Relaxed structures from a DFT study of an O vacancy near the interface of amorphous Al2O3 on amorphous SiO2

They can include metastable forms and reference structures, such as a clean host or a free molecule. Learned potentials proposed many of the starting structures, and made any amorphous part.

A periodic cell (Al104O295Si70, charge +2), relaxed in HSE06:
469
Lattice="11 11 0 -11 11 0 0 0 24.3453" pbc="T T T"
Si -1.623 5.475 -0.001
Al 2.134 8.973 0
O -3.815 12.792 0.001
Al 5.421 12.063 0.085
Al 2.588 14.002 0.087
Si 7.005 7.348 0.238
O -7.144 9.415 0.21
O 3.041 6.024 0.317
Si -3.877 7.175 0.331
O 3.978 8.964 0.258
O 1.069 13.103 0.318
Al -4.393 4.428 0.441
O 4.113 13.156 0.413
Si -2.161 16.184 0.378
O 3.434 17.271 0.443
O -2.566 4.103 0.568
O -9.079 10.841 0.567
Al -5.088 15.673 0.569
O 2.266 10.635 0.695
Al 0.21 0.553 0.843
Al -1.018 3.003 0.823
Al -4.646 11.508 0.796
Al -0.408 13.938 0.866
Al 0.616 11.459 0.968
O 5.951 6.433 1.139
Al -1.098 7.825 1.135
O -2.864 8.274 1.071
O -3.379 15.372 1.139
Al -1.203 18.826 1.101
O 7.999 8.269 1.191
O 9.445 12.395 1.324
O -1.215 12.467 1.336
O -4.485 6.106 1.407
Al -7.543 10.765 1.419
O -1.361 6.101 1.516
O 1.805 8.13 1.54
O -6.249 11.99 1.504
O 1.848 19.247 1.498
Al 3.767 10.22 1.597
O -1.463 17.098 1.552
O 5.156 11.304 1.729
O 2.679 3.074 1.764
Al 2.364 6.44 1.833
O 2.81 14.69 1.753
O 5.903 14.734 1.92
Al 2.511 17.602 1.86
O -5.542 14.855 2.029
O -3.535 10.854 2.13
Al 4.342 13.925 2.068
Al -6.768 13.636 2.221
O -0.213 3.532 2.311
O -0.015 14.659 2.409
O -0.471 8.578 2.526
O -0.526 19.527 2.512
O 1.159 5.477 2.613
Al -3.544 9.091 2.621
O -10.61 10.946 2.574
Al -2.451 12.252 2.566
O 0.596 10.942 2.681
O 1.262 16.683 2.709
O -5.062 8.32 2.767
Al 7.373 9.035 2.791
O 7.442 10.776 2.792
Al 8.512 12.146 2.751
Al 1.154 20.316 2.769
Al 1.523 3.626 2.94
Al -0.692 5.171 2.881
Al -5.495 6.652 2.864
Al 5.332 6.76 2.867
O 5.772 8.419 2.886
Al 1.253 9.271 2.867
Al -3.844 15.17 2.949
Al -0.599 16.287 2.883
O -7.976 10.218 3.036
Al 1.647 14.83 3.079
O 3.584 6.518 3.187
O 3.068 9.918 3.166
O 3.728 17.582 3.222
Al 5.912 11.864 3.322
O -3.827 13.299 3.294
Al -3.954 3.982 3.35
O 7.171 13.167 3.396
O -2.307 4.497 3.582
O 4.463 13.096 3.631
O -2.213 15.499 3.592
O 1.695 13.124 3.831
O -4.722 16.577 3.854
Al 0.264 0.883 4.044
O 1.512 2.054 4.005
O -4.844 5.418 4.03
O -2.583 8.539 3.984
O -1.475 12.277 4.029
O -6.604 13.304 3.991
O -2.623 19.371 4.047
Al 0.339 12.036 4.056
O 9.557 12.312 4.124
O -0.783 6.277 4.247
Al -0.796 8.015 4.27
O -0.74 17.29 4.295
Al -0.809 19.021 4.276
O 2.485 4.185 4.427
Al -5.057 12.678 4.42
O 2.733 15.217 4.443
O 0.97 19.643 4.413
O 0.966 8.592 4.489
Al -7.164 10.452 4.582
Al 3.814 10.332 4.704
O 5.503 10.844 4.713
O -5.416 10.941 4.655
Al 2.956 5.803 4.774
Al 3.074 16.883 4.783
Al 3.135 13.449 4.961
Al -8.085 13.517 5.062
Al -1.878 16.218 5.245
Al -1.839 5.172 5.281
Al -1.712 2.367 5.51
O -0.348 3.43 5.454
O -7.446 8.934 5.5
O -10.771 10.89 5.547
O 0.216 10.973 5.542
Al -1.634 13.266 5.496
O -0.087 14.013 5.528
O 3.533 8.846 5.62
O -8.042 11.617 5.611
O 2.937 11.602 5.576
Al -3.114 8.206 5.687
Al -4.83 16.949 5.686
O 4.354 5.721 5.789
Al -4.823 5.965 5.801
O -3.041 6.395 5.831
Al 7.88 8.21 5.763
O -2.817 3.668 5.942
O 4.363 16.845 5.926
O -3.039 17.368 5.911
Al 1.864 19.439 5.886
Al 1.845 8.381 5.97
O -2.634 14.635 5.955
O 1.958 6.647 6.139
O 6.081 7.726 6.117
O -4.895 7.797 6.114
O -1.185 8.354 6.136
O -3.027 10.009 6.088
O 7.966 10.037 6.083
O -4.471 12.744 6.144
O 1.973 17.703 6.082
O -1.181 19.311 6.146
Al -4.462 10.951 6.229
Al 6.495 11.033 6.253
Al -1.307 10.382 6.47
Al 9.67 10.434 6.48
Al -9.402 11.187 6.634
Al 1.592 11.2 6.634
O -0.78 5.539 6.721
O 6.529 12.665 6.662
O -7.571 14.047 6.71
O 3.488 14.027 6.676
O -0.733 16.412 6.652
Al -6.306 8.585 6.806
O -1.715 12.167 6.844
O 9.433 12.236 6.819
Al 4.718 8.531 6.878
O -4.951 15.555 6.911
Al -0.035 14.869 7.025
Al -0.104 3.989 7.064
Al -3.886 14.202 7.068
O 6.045 15.641 7.063
Al 7.032 14.197 7.176
Al 4.294 4.586 7.26
O -9.29 9.534 7.338
O 5.612 9.975 7.271
O -5.451 10.065 7.261
Al 4.288 15.601 7.309
O 1.684 9.549 7.358
Al -1.2 17.864 7.572
O 1.228 1.502 7.72
O 1.464 4.279 7.711
Al -1.197 6.941 7.652
O 1.507 15.265 7.685
Al 1.814 5.983 7.848
O 1.238 12.479 7.754
Al 1.808 16.984 7.765
O -0.865 10.447 8.202
O 10.112 10.466 8.207
Al 2.446 2.865 8.283
O 3.517 5.877 8.33
Al 2.491 13.85 8.276
Al -0.529 1.325 8.37
O -0.943 3.133 8.386
Al -0.523 12.288 8.375
O -0.925 14.08 8.363
O 3.466 16.885 8.368
O 0.42 17.916 8.438
O 0.439 6.981 8.48
O -2.266 8.13 8.517
O -7.008 8.742 8.461
O 3.983 8.744 8.508
O -2.238 19.086 8.496
O -2.348 16.651 8.688
O -2.317 5.711 8.757
O -3.703 14.232 8.857
Al -8.566 9.383 9.008
Al 2.432 9.399 9.021
Al -5.324 9.585 8.998
Al 5.699 9.584 9.011
O 7.312 14.328 8.968
O -6.776 14.617 8.96
O 4.211 14.624 8.983
Al -2.093 9.717 9.233
Al 8.929 9.675 9.24
O 7.313 10.349 9.342
O -3.707 10.413 9.266
Al -2.065 15.02 9.324
Al -2.072 4.065 9.382
Al -3.274 7.011 9.432
Al -3.267 17.978 9.389
O -4.793 7.93 9.641
O 6.209 7.888 9.603
O -5.97 11.088 9.725
O 5.048 11.1 9.718
Al -5.205 14.627 9.815
Al 5.783 14.654 9.861
O 1.897 2.736 9.969
O -8.588 10.861 9.965
O 2.42 10.869 9.974
O 1.903 13.731 9.964
Al 3.699 5.329 10.133
O -0.184 1.037 10.189
O 1.747 5.458 10.189
O -0.192 12.013 10.196
Al 3.66 16.341 10.155
O 1.726 16.44 10.24
Al 0.664 17.858 10.222
Al 0.676 6.885 10.264
O 1.899 8.21 10.293
O 1.882 19.195 10.271
O -5.389 16.269 10.364
O 5.576 16.296 10.402
Al -4.359 11.626 10.519
Al 6.655 11.626 10.516
O -1.538 9.865 10.848
O 9.517 9.861 10.843
Al -9.44 12.235 10.836
Al 1.564 12.235 10.831
O -1.24 4.155 10.913
O -2.733 12.218 10.896
O 8.277 12.217 10.897
O -1.272 15.145 10.865
O 4.012 6.855 11.105
Al -7.002 10.819 11.126
Al 4.018 10.837 11.119
O -5.094 13.395 11.085
O 5.9 13.405 11.12
O -3.225 17.726 11.117
O 3.98 17.873 11.126
O -3.241 6.729 11.154
Al 5.864 6.948 11.214
Al -5.169 6.963 11.234
O -0.703 7.248 11.182
Si -1.383 11.408 11.219
Si 9.629 11.408 11.205
O -0.701 18.24 11.151
Al 1.501 3.959 11.306
Al 1.51 14.945 11.319
Si 2.946 7.976 11.595
Si 2.893 18.971 11.611
O 3.314 4.148 11.685
O 3.318 15.14 11.701
O 3.709 9.309 11.845
O -7.358 9.313 11.873
O -5.218 10.912 11.945
O 5.791 10.923 11.947
O -7.945 11.961 12.091
O 3.055 11.956 12.096
Si -1.953 18.062 12.13
O 0.924 2.349 12.224
Si -1.96 7.061 12.156
O 0.915 13.341 12.209
O -3.434 14.982 12.21
O -3.407 3.958 12.261
Si -1.83 4.275 12.418
Si -1.852 15.279 12.372
O 0.908 4.955 12.636
Si 6.426 13.948 12.616
Si -4.576 13.954 12.585
O 2.004 7.371 12.733
O -0.859 11.612 12.728
O 10.147 11.616 12.718
O 0.895 15.905 12.667
O 1.95 18.351 12.741
O 6.02 7.729 12.785
O -5.001 7.78 12.78
O -1.748 16.739 13.027
O -1.746 5.744 13.061
O -2.43 8.24 13.146
O -2.425 19.233 13.131
Si -0.234 1.978 13.343
Si 3.702 4.025 13.28
Si -0.247 12.996 13.324
O -5.698 14.85 13.322
O 5.31 14.862 13.347
Si 3.707 15.027 13.295
O -1.259 3.192 13.442
O -1.306 14.18 13.388
Si -4.914 11.247 13.501
Si 6.078 11.232 13.509
O -4.142 12.685 13.487
O 6.845 12.674 13.523
Si 1.67 5.999 13.562
Si 1.642 16.971 13.579
Si -7.767 12.109 13.724
Si 3.228 12.104 13.727
Si -3.928 8.419 13.785
Si 7.082 8.392 13.792
O 3.095 5.321 14.037
O -7.897 13.695 14.008
O 3.113 13.691 14.015
O 3.087 16.323 14.043
O -4.105 10.022 14.111
O 6.878 9.994 14.11
O -6.344 11.518 14.194
O 4.642 11.488 14.197
O -8.845 11.214 14.511
O 2.128 11.231 14.507
O 0.754 6.491 14.773
O 0.717 17.43 14.797
O 0.119 1.659 14.882
O 0.126 12.74 14.865
O -3.986 7.736 15.245
O 7.05 7.719 15.263
Si -9.925 11.611 15.648
Si 1.035 11.651 15.625
Si 0.047 6.553 16.196
O 0.223 10.385 16.165
Si 0.084 17.482 16.258
O 0.348 21.33 16.269
O -1.118 5.434 16.353
O -0.617 7.997 16.495
O -1.098 16.389 16.473
O -0.542 18.946 16.563
Si -4.105 7.826 16.839
Si 6.936 7.817 16.861
O 1.763 12.323 16.875
O -9.181 12.356 16.855
O 1.188 6.29 17.3
O -5.546 7.27 17.292
O 5.469 7.307 17.308
O -3.851 9.386 17.325
Si -0.279 9.356 17.298
O 7.218 9.382 17.33
O 1.283 17.215 17.293
Si -0.19 20.286 17.381
O -3.161 6.672 17.472
O -3.134 17.68 17.532
Si -2.121 5.472 17.621
O 8.322 12.121 17.581
O -2.844 12.162 17.662
Si -2.103 16.468 17.747
O 1.737 3.76 17.751
O -2.719 3.95 17.804
O 1.835 14.717 17.813
O -2.79 14.98 17.942
O -7.7 8.306 18.027
O 3.28 8.358 17.994
O -1.518 9.97 18.116
Si 8.087 10.54 18.102
Si -3.012 10.559 18.118
Si 1.887 2.23 18.176
O 9.56 9.923 18.167
Si 1.925 13.174 18.208
Si 1.919 5.268 18.282
O 3.47 5.718 18.321
Si 1.991 16.23 18.334
Si -6.666 7.116 18.407
Si 4.287 7.135 18.355
O 3.54 16.694 18.427
O 0.783 9.025 18.458
Si 8.1 13.487 18.476
Si -2.928 13.508 18.632
O 0.824 19.933 18.582
O 3.381 12.884 18.849
O -1.252 5.965 18.902
O -7.698 13.022 18.931
O -1.21 16.981 19.002
Si -8.672 8.973 19.112
Si 2.248 8.961 19.071
O 6.6 13.267 19.065
O 0.754 1.707 19.27
O -8.299 10.52 19.289
O 0.852 12.657 19.339
O -4.349 13.28 19.411
O 2.671 10.436 19.5
O -3.704 10.718 19.589
O 7.384 10.8 19.558
O 1.142 5.273 19.727
O -1.877 2.491 19.803
O -1.794 13.473 19.814
O 1.213 16.28 19.757
O -6.079 7.345 19.921
O 4.785 7.27 19.908
Si -7.62 11.789 19.974
Si 3.418 11.754 20.001
Si 6.407 11.996 20.068
Si -0.327 5.769 20.183
O 4.941 11.396 20.249
O -6.123 11.478 20.332
Si -4.584 11.911 20.264
Si -0.246 16.755 20.276
O 2.346 7.979 20.365
O 2.57 19.168 20.497
Si 0.839 1.377 20.853
Si 0.93 12.365 20.945
O -1.21 4.749 21.097
Si 3.718 7.515 21.11
Si -1.367 3.178 21.156
O -0.128 6.976 21.201
Si -7.04 7.675 21.195
O -8.611 12.159 21.248
Si -1.345 14.149 21.224
O -1.085 15.708 21.156
O 2.536 12.298 21.279
O 0.023 17.96 21.278
O -0.161 0.32 21.504
O 0.272 11.01 21.545
O 6.714 12.598 21.517
O 0.243 2.779 21.581
O 0.078 13.513 21.687
O -4.264 12.118 21.812
O 4.219 8.788 21.99
O -1.166 20.04 22.009
O 3.55 6.249 22.065
O -6.452 8.948 22.056
O 3.812 17.414 22.171
O -1.163 9.024 22.276
O -2.507 13.937 22.327
O -2.197 2.766 22.468
Si -0.084 7.848 22.52
Si -0.045 18.963 22.512
Si 9.932 10.511 22.615
Si -0.747 10.518 22.711
O 8.481 11.197 22.775
Si 7.703 12.594 22.753
O 1.406 19.599 22.849
O -2.015 11.458 22.878
Si -3.17 12.576 22.878
O 2.365 4.1 22.957
O 1.38 8.331 22.962
Al 0.875 3.403 23.25
Si 3.459 5.214 23.323
Si 4.99 9.221 23.309
O 5.336 10.763 23.336
O 2.791 15.225 23.273
O 6.279 8.27 23.526
Si -5.869 9.166 23.536
Si 3.872 16.418 23.466
O -6.07 15.558 23.55
O -2.984 6.197 23.719
O 5.365 15.78 23.652
O -3.08 17.218 23.839
O -0.428 4.454 23.899
O -0.666 7.075 23.88
O -5.06 7.81 23.861
O -4.901 10.356 23.914
O -0.577 18.396 23.924
O 6.866 12.974 24.087
O -0.468 21.367 24.101
O -0.102 10.317 24.195
O -1.078 15.165 24.207
O 0.371 2.129 24.325
Al -8.936 9.146 24.301

A periodic cell (Al104O295Si70, charge +1, net moment 1 μB), relaxed in HSE06:
469
Lattice="11 11 0 -11 11 0 0 0 24.3453" pbc="T T T"
Al 5.339 12.024 0.034
O -3.75 12.789 0.01
Al 2.518 13.994 0.044
Al 2.157 19.823 0.08
O 0.75 1.906 0.211
O 3.845 8.94 0.222
O -7.109 9.36 0.234
O 0.997 13.112 0.249
Si -3.98 7.299 0.274
Si 6.994 7.429 0.254
O 3.118 17.346 0.347
Si -2.187 5.141 0.406
O 3.118 5.96 0.352
O 4.092 13.218 0.4
Si -2.129 16.283 0.391
Al 5.966 15.741 0.635
Al -5.02 15.755 0.564
O -9.224 10.469 0.739
O 2.276 10.745 0.722
Al -0.584 2.86 0.82
Al -4.623 11.523 0.794
Al -0.446 13.97 0.834
Al 0.148 0.336 0.924
Al 0.595 11.493 0.948
Al -1.179 7.733 1.15
O -2.958 8.283 1.124
Al -1.185 18.91 1.081
O -3.371 4.282 1.163
O 5.97 6.491 1.17
O 8.013 8.335 1.19
O -3.333 15.433 1.161
O -4.906 6.434 1.317
Al -7.573 10.795 1.349
O 9.532 12.417 1.278
O -1.199 12.459 1.321
O 1.765 8.182 1.483
O -1.531 6.039 1.617
Al 3.726 10.17 1.568
O -6.176 11.971 1.604
O -1.467 17.172 1.602
O 2.784 3.114 1.681
O 5.108 11.261 1.68
O 2.625 14.632 1.734
O 1.869 19.128 1.678
Al 2.366 6.517 1.776
Al 2.449 17.498 1.946
O -5.51 14.893 2.001
O -3.51 10.871 2.128
Al 4.145 13.878 2.124
O 5.412 15.039 2.122
Al -6.643 13.617 2.25
O -0.104 3.501 2.388
O -0.104 14.666 2.402
O -0.514 8.506 2.528
O -0.505 19.61 2.49
O 1.183 5.5 2.569
O 0.525 10.884 2.639
Al -2.443 12.277 2.553
Al -3.572 9.131 2.682
O -10.653 11.008 2.695
Al 8.485 12.242 2.655
Al 7.388 9.095 2.782
Al 1.215 9.235 2.841
O 7.45 10.836 2.761
Al 1.216 20.413 2.768
Al -0.656 5.155 2.904
Al 5.334 6.817 2.871
O -5.131 8.488 2.948
O 5.786 8.47 2.898
Al -0.639 16.31 2.921
O 1.236 16.617 2.864
Al 1.602 3.674 2.959
Al -3.893 4.101 3.022
Al -5.551 6.815 2.978
O -7.954 10.267 3.014
Al -3.831 15.222 2.952
O 7.069 13.265 3.098
Al 1.538 14.765 3.132
O 3.576 6.579 3.174
O 3.033 9.893 3.153
Al 5.895 11.869 3.233
O -3.81 13.335 3.294
O 3.701 17.546 3.251
O 4.361 12.966 3.614
O -2.225 15.537 3.637
O -2.241 4.417 3.661
O 1.652 2.056 3.876
O 1.624 13.064 3.853
O -4.733 16.613 3.856
O -4.656 5.601 3.968
O 8.392 8.419 4.036
O -2.598 8.53 4.014
Al 0.306 11.941 4.021
O -1.476 12.293 4.028
O -6.553 13.372 4.012
Al 0.229 1.065 4.1
O 9.462 12.379 4.101
Al -0.788 19.088 4.243
O -0.78 6.266 4.26
Al -0.808 8.007 4.269
O -0.769 17.354 4.311
O 2.535 4.217 4.404
Al -5.016 12.71 4.443
O 2.731 15.13 4.427
O 0.978 19.698 4.42
O 0.956 8.578 4.473
Al -7.14 10.467 4.554
Al 3.824 10.34 4.654
O 5.521 10.845 4.662
O -5.399 10.986 4.675
Al 2.983 5.85 4.755
Al 3.042 16.805 4.777
Al 3.112 13.388 4.966
Al -8.058 13.519 5.064
Al -1.889 5.208 5.281
Al -1.87 16.262 5.276
O -7.42 8.947 5.477
O 0.222 10.942 5.528
Al -1.608 13.322 5.48
O -0.1 14.144 5.499
Al -1.702 2.288 5.593
O -0.115 3.004 5.575
O 3.534 8.863 5.599
O -10.8 10.976 5.562
O -8.031 11.632 5.596
O 2.94 11.576 5.579
Al -3.108 8.228 5.724
Al 7.882 8.231 5.74
Al -4.831 16.98 5.689
O 4.361 5.739 5.788
Al -4.798 5.964 5.771
Al 1.849 8.386 5.948
O 4.391 16.754 5.853
O -3.048 17.401 5.922
Al 1.895 19.432 5.857
O -2.995 6.424 5.958
O -2.624 14.667 5.981
O -2.627 3.69 6.083
O 1.964 6.651 6.112
O -4.899 7.785 6.111
O 6.077 7.762 6.103
O -1.176 8.353 6.123
O -3.02 10.027 6.107
O 7.966 10.033 6.088
O 2.006 17.693 6.081
Al -4.453 10.977 6.245
Al 6.511 11.051 6.191
O -4.446 12.768 6.169
O -1.171 19.355 6.158
Al -1.296 10.387 6.461
Al 9.681 10.393 6.512
O 6.596 12.709 6.503
O -0.704 5.438 6.65
Al -9.399 11.193 6.616
Al 1.595 11.181 6.629
O 3.494 13.995 6.674
O -7.553 14.054 6.703
O -0.727 16.47 6.675
Al -6.297 8.603 6.792
O -1.661 12.192 6.81
Al 4.726 8.587 6.855
O 9.357 12.165 6.918
O -4.948 15.584 6.918
Al -0.039 14.922 7.033
O 6.086 15.625 7.024
Al -0.063 3.877 7.056
Al -3.879 14.237 7.082
Al 7.085 14.196 7.158
Al 4.296 4.6 7.258
O -9.268 9.531 7.308
O 5.613 10.037 7.254
O -5.435 10.066 7.26
Al 4.323 15.566 7.277
O 1.684 9.533 7.353
Al -1.217 6.849 7.589
Al -1.169 17.925 7.582
O 1.487 4.255 7.716
O 1.238 12.48 7.727
O 1.521 15.275 7.675
O 1.27 1.461 7.768
Al 1.802 5.962 7.806
Al 1.84 16.992 7.779
O 10.174 10.413 8.239
O -0.868 10.454 8.189
Al 2.471 2.848 8.29
O 3.501 5.881 8.321
Al 2.492 13.845 8.252
O 3.512 16.869 8.337
Al -0.504 1.279 8.396
O -0.897 3.088 8.422
O 0.418 6.933 8.446
O -7 8.738 8.448
Al -0.518 12.3 8.354
O -0.915 14.097 8.358
O 0.451 17.941 8.444
O -2.247 8.094 8.484
O 4.005 8.764 8.491
O -2.217 19.095 8.527
O -2.298 5.671 8.717
O -2.346 16.659 8.697
O -3.696 14.245 8.866
Al -8.561 9.384 8.986
Al 2.444 9.388 9.01
Al -5.309 9.565 8.992
Al 5.724 9.605 8.992
O 7.322 14.293 8.957
O -6.764 14.622 8.954
O 4.235 14.609 8.967
Al -2.077 9.683 9.21
Al 8.955 9.679 9.273
O -3.691 10.383 9.261
O 7.338 10.363 9.344
Al -2.057 15.032 9.325
Al -2.052 4.028 9.364
Al -3.255 6.981 9.401
Al -3.261 17.982 9.393
O -4.777 7.903 9.614
O 6.22 7.905 9.598
O -5.952 11.076 9.711
O 5.07 11.108 9.718
Al -5.2 14.636 9.821
O 2.431 10.866 9.95
O 1.91 13.73 9.94
Al 5.8 14.63 9.856
O 1.924 2.73 9.976
O -8.57 10.85 9.962
Al 3.693 5.338 10.124
Al 3.688 16.329 10.131
O -0.168 1.01 10.219
O 1.75 5.449 10.196
Al 0.669 6.866 10.228
O -0.18 12.013 10.171
O 1.748 16.444 10.208
Al 0.678 17.865 10.232
O 1.892 8.196 10.271
O 1.902 19.198 10.263
O -5.388 16.283 10.356
O 5.598 16.275 10.391
Al -4.345 11.613 10.504
Al 6.675 11.62 10.535
O -1.517 9.853 10.822
Al -9.42 12.229 10.835
Al 1.575 12.232 10.809
O -1.267 4.156 10.908
O 9.514 9.856 10.888
O -2.72 12.21 10.865
O 8.293 12.21 10.938
O -1.249 15.146 10.859
O -3.223 6.715 11.126
O 4.007 6.864 11.094
Al -6.989 10.811 11.109
Al 4.027 10.828 11.105
O -5.091 13.391 11.08
O 5.916 13.392 11.124
O -3.223 17.736 11.122
O 4.002 17.864 11.099
Al -5.147 6.946 11.214
Al 5.859 6.961 11.205
O -0.694 7.242 11.166
Si -1.37 11.397 11.186
Si 9.646 11.403 11.248
O -0.691 18.239 11.167
Al 1.525 3.954 11.309
Al 1.516 14.944 11.292
Si 2.928 7.969 11.591
Si 2.921 18.965 11.593
O 3.335 4.157 11.682
O 3.322 15.131 11.685
O 3.683 9.31 11.835
O -7.327 9.304 11.863
O -5.2 10.904 11.931
O 5.795 10.903 11.95
Si -1.951 7.058 12.139
O -7.921 11.965 12.07
O 3.066 11.961 12.065
Si -1.952 18.06 12.14
O 0.942 2.357 12.215
O 0.92 13.338 12.186
O -3.419 14.965 12.186
O -3.423 3.963 12.288
Si -1.844 4.277 12.415
Si -1.839 15.273 12.362
O 0.915 4.942 12.636
Si -4.567 13.948 12.578
Si 6.425 13.934 12.628
O 0.899 15.912 12.632
O 1.998 7.364 12.739
O -0.853 11.604 12.697
O 1.975 18.342 12.718
O 6.006 7.729 12.781
O -4.988 7.757 12.763
O 10.178 11.624 12.754
O -1.747 16.728 13.024
O -1.743 5.747 13.051
O -2.429 8.235 13.128
O -2.439 19.21 13.161
Si -0.208 2.008 13.344
Si 3.72 4.033 13.278
Si -0.242 12.983 13.301
O -5.677 14.858 13.317
Si 3.697 15.007 13.284
O -1.263 3.194 13.427
O -1.295 14.171 13.376
O 5.296 14.835 13.351
Si -4.905 11.236 13.49
Si 6.07 11.215 13.515
O -4.136 12.677 13.478
O 6.838 12.656 13.53
Si 1.661 5.989 13.572
Si 1.648 16.967 13.558
Si -7.754 12.108 13.704
Si 3.215 12.088 13.702
Si -3.925 8.4 13.779
Si 7.06 8.372 13.809
O 3.098 5.322 14.037
O -7.871 13.694 13.993
O 3.091 13.673 13.998
O 3.083 16.306 14.03
O -4.104 10.005 14.099
O 6.864 9.977 14.123
O -6.338 11.504 14.178
O 4.625 11.476 14.186
O 2.101 11.195 14.439
O -8.855 11.215 14.454
O 0.728 6.453 14.78
O 0.118 12.712 14.841
O 0.722 17.429 14.769
O 0.185 1.755 14.88
O -3.997 7.715 15.237
O 6.987 7.691 15.274
Si -9.909 11.64 15.61
Si 1.026 11.607 15.582
O 0.213 10.349 16.132
O 0.26 21.389 16.149
Si -0.004 6.509 16.2
Si 0.105 17.489 16.239
O -1.187 5.413 16.362
O -0.653 7.97 16.469
O -1.099 16.421 16.45
O -0.477 18.965 16.541
Si -4.112 7.825 16.836
O -9.107 12.299 16.825
O 1.79 12.279 16.805
Si 6.871 7.781 16.878
O 1.122 6.221 17.306
O 5.436 7.185 17.332
O -5.564 7.309 17.304
Si -0.302 9.325 17.272
O -3.852 9.396 17.277
O 7.109 9.354 17.335
O 1.3 17.173 17.261
Si -0.22 20.36 17.298
O -3.186 6.676 17.493
O 8.203 12.111 17.534
O -3.133 17.689 17.535
O -2.839 12.176 17.637
Si -2.166 5.449 17.66
O 1.916 14.675 17.737
Si -2.08 16.498 17.745
O 1.564 3.666 17.781
O -2.812 3.942 17.807
O -7.809 8.228 17.94
O 3.254 8.252 17.985
O -2.728 14.995 17.961
O 9.481 9.911 18.051
O -1.53 9.975 18.084
Si 8.009 10.532 18.06
Si -3.025 10.569 18.082
Si 1.974 13.131 18.135
Si 1.836 2.139 18.183
Si 1.816 5.175 18.297
O 3.385 5.591 18.271
Si 2.016 16.181 18.289
Si 4.222 6.995 18.351
Si -6.716 7.119 18.381
O 0.761 8.978 18.419
O 3.558 16.661 18.407
Si 8.023 13.467 18.479
O 0.828 20.177 18.502
Si -2.89 13.512 18.623
O 3.416 12.785 18.77
O -1.288 5.93 18.934
Si 2.219 8.876 19.05
Si -8.668 9.062 19.005
O -7.74 13.069 18.955
O -1.162 17.047 18.972
O -8.014 10.511 19.147
O 6.525 13.224 19.081
O 0.759 1.425 19.202
O 0.882 12.66 19.261
O -4.303 13.316 19.419
O 2.637 10.358 19.469
O -3.765 10.726 19.527
O 7.386 10.768 19.55
O 1.081 5.229 19.75
O 1.213 16.193 19.7
O -1.95 2.434 19.762
O -1.756 13.415 19.801
O 4.691 7.078 19.913
O -6.21 7.414 19.913
Si 3.426 11.664 19.936
Si -7.599 11.817 19.972
Si 6.379 11.936 20.07
O 4.933 11.265 20.181
Si -0.22 16.723 20.243
Si -0.395 5.685 20.253
O 2.289 7.89 20.334
Si -4.552 11.947 20.267
O 2.432 19.287 20.425
O -6.106 11.653 20.452
Si 0.788 1.279 20.84
Si 0.969 12.385 20.867
Si -1.369 3.075 21.145
O -1.318 4.661 21.096
Si 3.622 7.366 21.11
Si -7.211 7.772 21.148
O -1.136 15.694 21.066
O -8.644 12.036 21.214
O 2.567 12.273 21.202
Si -1.298 14.128 21.19
O -0.175 6.876 21.287
O 0.123 17.845 21.314
O 0.177 2.659 21.385
O 0.264 11.055 21.453
O 6.617 12.495 21.544
O -0.106 0.162 21.575
O 0.166 13.566 21.611
O -4.091 12.059 21.788
O 3.37 6.083 22.041
O 4.218 8.605 21.967
O -6.61 9.033 22.016
O -1.133 19.896 22.019
O 3.555 17.497 22.097
O -1.111 9.036 22.185
O -2.393 13.891 22.349
O -2.24 2.608 22.42
Si -0.06 7.835 22.548
Si -0.002 18.852 22.544
Si 9.901 10.384 22.605
Si -0.669 10.495 22.648
O 8.43 11.031 22.651
Si 7.68 12.453 22.732
O 1.445 8.36 22.84
Si -3.068 12.541 22.903
O 1.441 19.463 22.94
O -1.909 11.428 23.007
O 2.551 15.237 23.224
O 2.595 3.814 23.25
Si 4.862 9.191 23.29
O 5.072 10.76 23.259
Si 3.51 5.135 23.356
Si -5.91 9.259 23.44
Si 3.555 16.489 23.368
O -5.929 15.668 23.502
O -4.951 7.968 23.586
O 6.233 8.371 23.594
O 5.054 15.892 23.58
O -5.006 10.486 23.848
O -3.094 6.165 23.862
O -3.099 17.285 23.861
O -0.57 18.285 23.95
O -0.57 7.284 23.977
O 0.106 10.288 24.094
O 6.89 12.721 24.11
O -1.089 4.179 24.189
O -1.072 15.244 24.203
O -0.635 21.24 24.158
Al 2.385 2.515 24.335
Al 1.927 9.139 24.283
